Relaxed structures from a DFT study of CH2CHC adsorbed on Rh(211)

They can include metastable forms and reference structures, such as a clean host or a free molecule. Learned potentials proposed many of the starting structures, and made any amorphous part.

A slab (C3H3Rh72), relaxed in rev-vdW-DF2 with the first 36 atoms held:
78
Lattice="10.4379 0 0 -2.0876 10.227 0 0 0 25" pbc="T T F"
Rh 9.394 0.852 6
Rh 7.307 2.557 6
Rh 5.219 4.261 6
Rh 3.131 5.966 6
Rh 1.044 7.67 6
Rh -1.044 9.375 6
Rh 3.479 0 6.778
Rh 1.392 1.704 6.778
Rh -0.696 3.409 6.778
Rh 7.654 5.114 6.778
Rh 5.567 6.818 6.778
Rh 3.479 8.523 6.778
Rh 5.915 0.852 7.556
Rh 3.827 2.557 7.556
Rh 1.74 4.261 7.556
Rh -0.348 5.966 7.556
Rh 8.002 7.67 7.556
Rh 5.915 9.375 7.556
Rh 0 0 8.334
Rh 8.35 1.704 8.334
Rh 6.263 3.409 8.334
Rh 4.175 5.114 8.334
Rh 2.088 6.818 8.334
Rh 0 8.523 8.334
Rh 2.436 0.852 9.112
Rh 0.348 2.557 9.112
Rh 8.698 4.261 9.112
Rh 6.611 5.966 9.112
Rh 4.523 7.67 9.112
Rh 2.436 9.375 9.112
Rh 6.959 0 9.89
Rh 4.871 1.704 9.89
Rh 2.783 3.409 9.89
Rh 0.696 5.114 9.89
Rh -1.392 6.818 9.89
Rh 6.959 8.523 9.89
Rh 7.302 2.538 10.641
Rh 5.212 4.247 10.644
Rh 3.107 5.961 10.629
Rh -1.047 9.374 10.642
Rh 9.383 0.837 10.653
Rh 1.027 7.662 10.654
Rh 1.372 1.683 11.401
Rh 9.727 3.384 11.401
Rh 7.629 5.088 11.415
Rh 5.553 6.795 11.403
Rh 3.458 8.499 11.398
Rh 1.377 10.208 11.401
Rh 5.921 0.864 12.183
Rh 3.82 2.545 12.174
Rh 1.756 4.257 12.184
Rh -0.351 5.966 12.179
Rh 8.006 7.672 12.17
Rh 5.915 9.374 12.178
Rh 10.432 0 13.038
Rh 8.342 1.71 13.029
Rh 4.149 5.142 13.025
Rh 2.087 6.818 13.024
Rh -0.01 8.52 13.035
Rh 6.254 3.382 13.127
Rh 2.401 0.831 13.708
Rh 0.35 2.549 13.704
Rh 8.737 4.243 13.711
Rh 4.504 7.7 13.707
Rh 2.421 9.348 13.702
Rh 6.59 5.95 13.833
Rh 0.673 5.075 14.414
Rh 9.009 6.767 14.413
Rh 6.922 8.477 14.412
Rh 4.846 10.181 14.415
Rh 4.785 1.575 14.467
Rh 2.803 3.378 14.462
C 5.349 4.536 14.507
C 4.678 3.945 15.644
H 6.321 2.627 16.208
C 5.224 2.696 16.178
H 4.079 4.603 16.297
H 4.733 2.303 17.076

A slab (C3H3Rh72), relaxed in rev-vdW-DF2 with the first 36 atoms held:
78
Lattice="10.4379 0 0 -2.0876 10.227 0 0 0 25" pbc="T T F"
Rh 9.394 0.852 6
Rh 7.307 2.557 6
Rh 5.219 4.261 6
Rh 3.131 5.966 6
Rh 1.044 7.67 6
Rh -1.044 9.375 6
Rh 3.479 0 6.778
Rh 1.392 1.704 6.778
Rh -0.696 3.409 6.778
Rh 7.654 5.114 6.778
Rh 5.567 6.818 6.778
Rh 3.479 8.523 6.778
Rh 5.915 0.852 7.556
Rh 3.827 2.557 7.556
Rh 1.74 4.261 7.556
Rh -0.348 5.966 7.556
Rh 8.002 7.67 7.556
Rh 5.915 9.375 7.556
Rh 0 0 8.334
Rh 8.35 1.704 8.334
Rh 6.263 3.409 8.334
Rh 4.175 5.114 8.334
Rh 2.088 6.818 8.334
Rh 0 8.523 8.334
Rh 2.436 0.852 9.112
Rh 0.348 2.557 9.112
Rh 8.698 4.261 9.112
Rh 6.611 5.966 9.112
Rh 4.523 7.67 9.112
Rh 2.436 9.375 9.112
Rh 6.959 0 9.89
Rh 4.871 1.704 9.89
Rh 2.783 3.409 9.89
Rh 0.696 5.114 9.89
Rh -1.392 6.818 9.89
Rh 6.959 8.523 9.89
Rh 7.306 2.535 10.636
Rh 5.208 4.248 10.644
Rh 3.106 5.961 10.63
Rh -1.048 9.373 10.641
Rh 9.386 0.836 10.655
Rh 1.028 7.66 10.65
Rh 1.376 1.683 11.403
Rh 9.726 3.386 11.402
Rh 7.632 5.091 11.413
Rh 5.549 6.787 11.412
Rh 3.459 8.501 11.397
Rh 1.373 10.206 11.4
Rh 5.91 0.868 12.178
Rh 3.819 2.54 12.179
Rh 1.752 4.261 12.182
Rh -0.348 5.969 12.181
Rh 8 7.674 12.174
Rh 5.919 9.374 12.177
Rh -0.001 0.001 13.043
Rh 8.348 1.71 13.028
Rh 2.09 6.824 13.025
Rh -0.008 8.519 13.032
Rh 6.282 3.389 13.084
Rh 4.144 5.127 13.054
Rh 2.418 0.829 13.712
Rh 0.36 2.55 13.701
Rh 8.736 4.248 13.711
Rh 4.502 7.706 13.707
Rh 2.42 9.369 13.692
Rh 6.588 5.949 13.842
Rh 0.66 5.083 14.415
Rh 9.006 6.771 14.412
Rh 6.914 8.482 14.414
Rh 4.831 10.193 14.41
Rh 4.843 1.616 14.453
Rh 2.73 3.386 14.51
C 5.381 4.484 14.496
C 4.728 3.854 15.624
H 3.31 5.443 16.077
H 5.298 3.099 16.204
C 3.515 4.375 16.199
H 3.169 3.931 17.137

A slab (C3H3Rh72), relaxed in rev-vdW-DF2 with the first 36 atoms held:
78
Lattice="10.4379 0 0 -2.0876 10.227 0 0 0 25" pbc="T T F"
Rh 9.394 0.852 6
Rh 7.307 2.557 6
Rh 5.219 4.261 6
Rh 3.131 5.966 6
Rh 1.044 7.67 6
Rh -1.044 9.375 6
Rh 3.479 0 6.778
Rh 1.392 1.704 6.778
Rh -0.696 3.409 6.778
Rh 7.654 5.114 6.778
Rh 5.567 6.818 6.778
Rh 3.479 8.523 6.778
Rh 5.915 0.852 7.556
Rh 3.827 2.557 7.556
Rh 1.74 4.261 7.556
Rh -0.348 5.966 7.556
Rh 8.002 7.67 7.556
Rh 5.915 9.375 7.556
Rh 0 0 8.334
Rh 8.35 1.704 8.334
Rh 6.263 3.409 8.334
Rh 4.175 5.114 8.334
Rh 2.088 6.818 8.334
Rh 0 8.523 8.334
Rh 2.436 0.852 9.112
Rh 0.348 2.557 9.112
Rh 8.698 4.261 9.112
Rh 6.611 5.966 9.112
Rh 4.523 7.67 9.112
Rh 2.436 9.375 9.112
Rh 6.959 0 9.89
Rh 4.871 1.704 9.89
Rh 2.783 3.409 9.89
Rh 0.696 5.114 9.89
Rh -1.392 6.818 9.89
Rh 6.959 8.523 9.89
Rh 9.395 0.85 10.637
Rh 7.3 2.538 10.649
Rh 5.217 4.237 10.631
Rh 3.118 5.957 10.65
Rh 1.03 7.658 10.653
Rh -1.055 9.36 10.655
Rh 1.371 1.684 11.403
Rh 9.726 3.388 11.401
Rh 7.636 5.089 11.391
Rh 5.546 6.803 11.4
Rh 3.46 8.497 11.417
Rh 1.37 10.208 11.401
Rh 5.91 0.853 12.179
Rh 3.816 2.574 12.187
Rh 1.724 4.25 12.186
Rh -0.329 5.96 12.192
Rh 8.007 7.671 12.175
Rh 5.922 9.381 12.166
Rh 8.341 1.691 13.029
Rh 6.263 3.411 13.024
Rh 4.2 5.095 13.014
Rh 0.012 8.515 13.031
Rh -2.086 10.221 13.036
Rh 2.078 6.808 13.177
Rh 2.427 0.867 13.703
Rh 0.31 2.51 13.703
Rh 8.663 4.234 13.683
Rh 6.644 5.958 13.698
Rh 2.406 9.418 13.712
Rh 4.531 7.669 13.823
Rh 4.838 1.684 14.415
Rh 9.007 6.774 14.411
Rh 6.936 8.482 14.412
Rh 4.83 10.191 14.412
Rh 2.746 3.396 14.5
Rh 0.556 5.048 14.459
C 3.432 6.192 14.532
C 3.36 5.255 15.627
C 2.109 4.746 16.116
H 4.29 5.058 16.175
H 1.251 5.499 16.192
H 2.109 4.116 17.012

A slab (C3H3Rh72), relaxed in rev-vdW-DF2 with the first 36 atoms held:
78
Lattice="10.4379 0 0 -2.0876 10.227 0 0 0 25" pbc="T T F"
Rh 9.394 0.852 6
Rh 7.307 2.557 6
Rh 5.219 4.261 6
Rh 3.131 5.966 6
Rh 1.044 7.67 6
Rh -1.044 9.375 6
Rh 3.479 0 6.778
Rh 1.392 1.704 6.778
Rh -0.696 3.409 6.778
Rh 7.654 5.114 6.778
Rh 5.567 6.818 6.778
Rh 3.479 8.523 6.778
Rh 5.915 0.852 7.556
Rh 3.827 2.557 7.556
Rh 1.74 4.261 7.556
Rh -0.348 5.966 7.556
Rh 8.002 7.67 7.556
Rh 5.915 9.375 7.556
Rh 0 0 8.334
Rh 8.35 1.704 8.334
Rh 6.263 3.409 8.334
Rh 4.175 5.114 8.334
Rh 2.088 6.818 8.334
Rh 0 8.523 8.334
Rh 2.436 0.852 9.112
Rh 0.348 2.557 9.112
Rh 8.698 4.261 9.112
Rh 6.611 5.966 9.112
Rh 4.523 7.67 9.112
Rh 2.436 9.375 9.112
Rh 6.959 0 9.89
Rh 4.871 1.704 9.89
Rh 2.783 3.409 9.89
Rh 0.696 5.114 9.89
Rh -1.392 6.818 9.89
Rh 6.959 8.523 9.89
Rh 9.387 0.844 10.632
Rh 7.294 2.546 10.643
Rh -1.051 9.363 10.642
Rh 5.205 4.248 10.655
Rh 3.121 5.955 10.653
Rh 1.035 7.655 10.654
Rh 1.362 1.684 11.421
Rh 9.725 3.377 11.416
Rh 7.639 5.091 11.399
Rh 5.544 6.792 11.402
Rh 3.456 8.497 11.401
Rh 1.372 10.207 11.399
Rh 5.898 9.36 12.147
Rh 5.916 0.849 12.183
Rh 3.824 2.558 12.179
Rh 1.716 4.229 12.196
Rh -0.346 5.967 12.173
Rh 7.997 7.67 12.177
Rh 0.001 0.005 13.015
Rh 8.358 1.697 13.029
Rh 6.264 3.397 13.025
Rh 4.171 5.114 13.044
Rh 2.089 6.817 13.044
Rh -0.01 8.526 13.027
Rh 2.462 0.847 13.701
Rh 8.674 4.293 13.694
Rh 6.591 5.942 13.689
Rh 4.51 7.663 13.706
Rh 2.422 9.361 13.695
Rh 0.318 2.565 13.94
Rh 4.851 1.651 14.418
Rh 2.787 3.376 14.425
Rh 0.673 5.132 14.417
Rh 8.991 6.796 14.412
Rh 6.938 8.529 14.429
Rh 4.887 10.22 14.446
C 9.056 0.401 14.592
C 9.948 1.145 15.482
H 8.767 2.937 15.818
C 9.77 2.496 15.881
H 0.31 0.568 15.965
H -0.037 2.888 16.683

A slab (C3H3Rh72), relaxed in rev-vdW-DF2 with the first 36 atoms held:
78
Lattice="10.4379 0 0 -2.0876 10.227 0 0 0 25" pbc="T T F"
Rh 9.394 0.852 6
Rh 7.307 2.557 6
Rh 5.219 4.261 6
Rh 3.131 5.966 6
Rh 1.044 7.67 6
Rh -1.044 9.375 6
Rh 3.479 0 6.778
Rh 1.392 1.704 6.778
Rh -0.696 3.409 6.778
Rh 7.654 5.114 6.778
Rh 5.567 6.818 6.778
Rh 3.479 8.523 6.778
Rh 5.915 0.852 7.556
Rh 3.827 2.557 7.556
Rh 1.74 4.261 7.556
Rh -0.348 5.966 7.556
Rh 8.002 7.67 7.556
Rh 5.915 9.375 7.556
Rh 0 0 8.334
Rh 8.35 1.704 8.334
Rh 6.263 3.409 8.334
Rh 4.175 5.114 8.334
Rh 2.088 6.818 8.334
Rh 0 8.523 8.334
Rh 2.436 0.852 9.112
Rh 0.348 2.557 9.112
Rh 8.698 4.261 9.112
Rh 6.611 5.966 9.112
Rh 4.523 7.67 9.112
Rh 2.436 9.375 9.112
Rh 6.959 0 9.89
Rh 4.871 1.704 9.89
Rh 2.783 3.409 9.89
Rh 0.696 5.114 9.89
Rh -1.392 6.818 9.89
Rh 6.959 8.523 9.89
Rh 9.398 0.832 10.635
Rh 7.291 2.552 10.638
Rh 5.201 4.255 10.646
Rh -1.049 9.358 10.647
Rh 3.123 5.962 10.652
Rh 1.04 7.664 10.652
Rh 1.362 1.688 11.421
Rh 9.734 3.399 11.398
Rh 7.642 5.083 11.42
Rh 5.547 6.8 11.408
Rh 3.46 8.504 11.401
Rh 1.37 10.208 11.405
Rh 5.908 0.849 12.188
Rh 3.823 2.557 12.184
Rh 1.729 4.268 12.177
Rh -0.343 5.956 12.177
Rh 8.005 7.664 12.175
Rh 5.909 9.374 12.183
Rh 8.324 1.668 12.936
Rh 6.219 3.434 12.989
Rh 4.16 5.12 13.039
Rh -0.001 8.512 13.041
Rh -2.062 10.189 13.011
Rh 2.09 6.826 13.055
Rh 2.435 0.843 13.707
Rh 6.596 5.964 13.707
Rh 4.515 7.702 13.711
Rh 2.432 9.367 13.706
Rh 0.327 2.518 13.827
Rh 8.653 4.245 13.824
Rh 4.827 1.692 14.443
Rh 2.734 3.364 14.416
Rh 0.696 5.117 14.43
Rh 9.006 6.769 14.416
Rh 6.938 8.481 14.415
Rh 7.003 0.053 14.523
C 8.935 2.445 14.663
C 8.304 1.569 15.634
H 6.383 2.565 15.814
C 6.921 1.617 16.028
H 8.988 0.958 16.236
H 6.65 1.153 16.98
